Relaxed structures: P4/nmm LaOF(001) on Im-3 IrP3(100)

4 cells of LaOF(001) on 1 of IrP3(100), with [100] along [001]; the film is strained by −1.2% and −1.2% in the plane and +1.0% along its normal. The learned potential PET-MAD placed the film on the substrate, for up to three pairs of terminations. DFT then relaxed up to 6 Å on each side of the interface, with the rest of the substrate held and the rest of the film rigid, and the same atoms of each slab alone.

The interface (32 F, 24 Ir, 32 La, 32 O and 72 P atoms), relaxed in r2SCAN+rVV10:
192
Lattice="8.0195 0 0 0 8.0195 0 0 0 60.48" pbc="T T F"
P 8.017 5.144 6.748
P 8.014 2.872 6.753
P 2.932 0 7.415
P 5.08 0.001 7.415
P 4.004 2.99 7.664
P 4.005 5.03 7.667
Ir 1.95 2.015 8.186
Ir 6.06 2.014 8.188
Ir 1.949 6.005 8.186
Ir 6.061 6.006 8.188
P 8.017 1.093 9.022
P 8.016 6.927 9.018
P 1.126 4.01 9.057
P 6.882 4.009 9.057
P 2.884 1.181 10.128
P 5.126 1.181 10.13
P 2.885 6.838 10.129
P 5.126 6.838 10.131
P 0.001 1.115 11.346
P 1.169 4.01 11.28
P 6.849 4.011 11.28
P 0 6.907 11.347
Ir 2.005 2.005 12.15
Ir 6.015 2.005 12.15
Ir 2.005 6.015 12.15
Ir 6.015 6.015 12.15
P 2.841 0 13.04
P 5.178 0 13.04
P 4.01 2.895 12.987
P 4.01 5.125 12.987
P 1.115 2.841 14.155
P 6.904 2.841 14.155
P 1.115 5.178 14.155
P 6.904 5.178 14.155
P 2.841 0 15.27
P 5.178 0 15.27
P 4.01 2.895 15.324
P 4.01 5.125 15.324
Ir 2.005 2.005 16.16
Ir 6.015 2.005 16.16
Ir 2.005 6.015 16.16
Ir 6.015 6.015 16.16
P 0 1.115 16.996
P 1.169 4.01 17.05
P 6.851 4.01 17.05
P 0 6.904 16.996
P 2.895 1.169 18.165
P 5.125 1.169 18.165
P 2.895 6.851 18.165
P 5.125 6.851 18.165
P 0 1.115 19.333
P 1.169 4.01 19.28
P 6.851 4.01 19.28
P 0 6.904 19.333
Ir 2.005 2.005 20.17
Ir 6.015 2.005 20.17
Ir 2.005 6.015 20.17
Ir 6.015 6.015 20.17
P 4.01 2.895 21.006
P 4.01 5.125 21.006
P 2.841 0 21.06
P 5.178 0 21.06
P 1.115 2.841 22.175
P 6.904 2.841 22.175
P 1.115 5.178 22.175
P 6.904 5.178 22.175
P 2.841 0 23.29
P 5.178 0 23.29
P 4.01 2.895 23.343
P 4.01 5.125 23.343
Ir 2.005 2.005 24.179
Ir 6.015 2.005 24.179
Ir 2.005 6.015 24.179
Ir 6.015 6.015 24.179
P 0 1.114 24.989
P 1.162 4.01 25.048
P 0 6.906 24.989
P 6.855 4.01 25.054
P 2.899 1.173 26.205
P 5.143 1.172 26.214
P 2.897 6.846 26.206
P 5.142 6.848 26.214
P 8.014 1.093 27.308
P 1.141 4.011 27.281
P 6.88 4.011 27.298
P 8.013 6.926 27.308
Ir 1.936 1.996 28.166
Ir 6.074 1.987 28.177
Ir 1.935 6.026 28.167
Ir 6.072 6.034 28.177
P 3.997 2.998 28.691
P 3.996 5.023 28.691
P 2.817 0.001 29.053
P 5.179 0.001 29.106
P 8.012 2.896 29.617
P 8.011 5.124 29.617
F 2.711 -0.001 30.778
F 5.622 4.009 31.012
F 2.449 4.008 31.116
F 7.61 0.003 31.485
La 1.787 2.042 32.32
La 5.93 2.008 32.28
La 1.787 5.975 32.32
La 5.929 6.01 32.281
O 3.841 2.004 33.427
O 3.841 6.014 33.427
O 7.843 2.038 33.572
O 7.843 5.98 33.57
O 1.834 8.018 33.591
O 5.807 8.019 33.608
O 1.8 4.009 33.684
O 5.864 4.009 33.651
La 3.829 -0.001 34.809
La 7.836 -0.001 34.814
La 3.849 4.009 34.801
La 7.833 4.009 34.918
F 3.827 2.004 36.492
F 7.837 2.004 36.492
F 1.823 4.009 36.494
F 5.833 4.009 36.494
F 3.827 6.014 36.492
F 7.837 6.014 36.492
F 1.823 8.018 36.494
F 5.833 8.018 36.494
La 1.822 2.004 38.15
La 5.832 2.004 38.15
La 1.822 6.014 38.15
La 5.832 6.014 38.15
O 1.824 -0.001 39.42
O 5.833 -0.001 39.42
O 3.827 2.005 39.422
O 7.837 2.005 39.422
O 1.824 4.009 39.42
O 5.833 4.009 39.42
O 3.827 6.014 39.422
O 7.837 6.014 39.422
La 3.828 -0.001 40.693
La 7.838 -0.001 40.693
La 3.828 4.009 40.693
La 7.838 4.009 40.693
F 3.827 2.004 42.349
F 7.837 2.004 42.349
F 3.827 6.014 42.349
F 7.837 6.014 42.349
F 1.823 4.009 42.351
F 5.833 4.009 42.351
F 1.823 8.018 42.351
F 5.833 8.018 42.351
La 1.822 2.004 44.007
La 5.832 2.004 44.007
La 1.822 6.014 44.007
La 5.832 6.014 44.007
O 1.824 -0.001 45.278
O 5.833 -0.001 45.278
O 3.827 2.005 45.28
O 7.837 2.005 45.28
O 1.824 4.009 45.278
O 5.833 4.009 45.278
O 3.827 6.014 45.28
O 7.837 6.014 45.28
La 3.828 -0.001 46.551
La 7.838 -0.001 46.551
La 3.828 4.009 46.551
La 7.838 4.009 46.551
F 3.827 2.004 48.206
F 7.837 2.004 48.206
F 1.823 4.009 48.209
F 5.833 4.009 48.209
F 3.827 6.014 48.206
F 7.837 6.014 48.206
F 1.823 8.018 48.209
F 5.833 8.018 48.209
La 1.821 2.002 49.878
La 5.831 2.002 49.878
La 1.821 6.011 49.878
La 5.831 6.011 49.878
O 3.828 2.009 51.041
O 7.838 2.009 51.041
O 3.828 6.018 51.041
O 7.838 6.018 51.041
O 1.823 0.003 51.262
O 5.833 0.003 51.262
O 1.823 4.012 51.262
O 5.833 4.012 51.262
La 3.826 4.007 52.445
La 7.836 4.007 52.445
La 3.826 8.017 52.445
La 7.836 8.017 52.445
F 3.825 2.006 53.814
F 7.835 2.006 53.814
F 3.825 6.016 53.814
F 7.835 6.016 53.814

The strained slab of P4/nmm LaOF(001) alone (32 F, 32 La and 32 O atoms), relaxed in r2SCAN+rVV10:
96
Lattice="8.0195 0 0 0 8.0195 0 0 0 36" pbc="T T F"
F 1.906 4.008 6.558
F 5.917 4.007 6.558
F 1.939 8.018 6.56
F 5.953 8.017 6.561
La 1.815 2.003 7.916
La 5.825 2.002 7.915
La 1.815 6.013 7.915
La 5.825 6.011 7.916
O 3.814 2.003 9.082
O 7.823 2.003 9.083
O 3.813 6.013 9.082
O 7.824 6.013 9.083
O 1.806 4.008 9.316
O 5.816 4.009 9.316
O 1.805 8.018 9.316
O 5.814 8.018 9.316
La 3.812 4.008 10.483
La 7.822 4.008 10.484
La 3.811 8.018 10.483
La 7.821 8.018 10.483
F 3.811 2.004 12.141
F 7.821 2.004 12.141
F 1.807 4.008 12.143
F 5.817 4.008 12.143
F 3.811 6.014 12.141
F 7.821 6.014 12.141
F 1.807 8.018 12.143
F 5.817 8.018 12.143
La 1.806 2.004 13.799
La 5.816 2.004 13.799
La 1.806 6.013 13.799
La 5.816 6.013 13.799
O 3.811 2.004 15.072
O 7.821 2.004 15.072
O 1.807 4.009 15.07
O 5.817 4.009 15.07
O 3.811 6.014 15.072
O 7.821 6.014 15.072
O 1.807 8.018 15.07
O 5.817 8.018 15.07
La 3.812 4.009 16.343
La 7.822 4.009 16.343
La 3.812 8.018 16.343
La 7.822 8.018 16.343
F 3.811 2.004 17.998
F 7.821 2.004 17.998
F 1.807 4.008 18.001
F 5.817 4.008 18.001
F 3.811 6.014 17.998
F 7.821 6.014 17.998
F 1.807 8.018 18.001
F 5.817 8.018 18.001
La 1.806 2.004 19.656
La 5.816 2.004 19.656
La 1.806 6.013 19.656
La 5.816 6.013 19.656
O 3.811 2.004 20.929
O 7.821 2.004 20.929
O 1.807 4.009 20.927
O 5.817 4.009 20.927
O 3.811 6.014 20.929
O 7.821 6.014 20.929
O 1.807 8.018 20.927
O 5.817 8.018 20.927
La 3.812 4.009 22.2
La 7.822 4.009 22.2
La 3.812 8.018 22.2
La 7.822 8.018 22.2
F 3.811 2.004 23.856
F 7.821 2.004 23.856
F 1.807 4.008 23.858
F 5.817 4.008 23.858
F 3.811 6.014 23.856
F 7.821 6.014 23.856
F 1.807 8.018 23.858
F 5.817 8.018 23.858
La 1.805 2.001 25.527
La 5.814 2.001 25.527
La 1.805 6.011 25.527
La 5.814 6.011 25.527
O 3.812 2.008 26.691
O 7.821 2.008 26.691
O 3.812 6.018 26.691
O 7.821 6.018 26.691
O 1.807 0.002 26.912
O 5.817 0.002 26.912
O 1.807 4.012 26.912
O 5.817 4.012 26.912
La 3.81 4.007 28.094
La 7.82 4.007 28.094
La 3.81 8.017 28.094
La 7.82 8.017 28.094
F 3.809 2.006 29.463
F 7.819 2.006 29.463
F 3.809 6.015 29.463
F 7.819 6.015 29.463
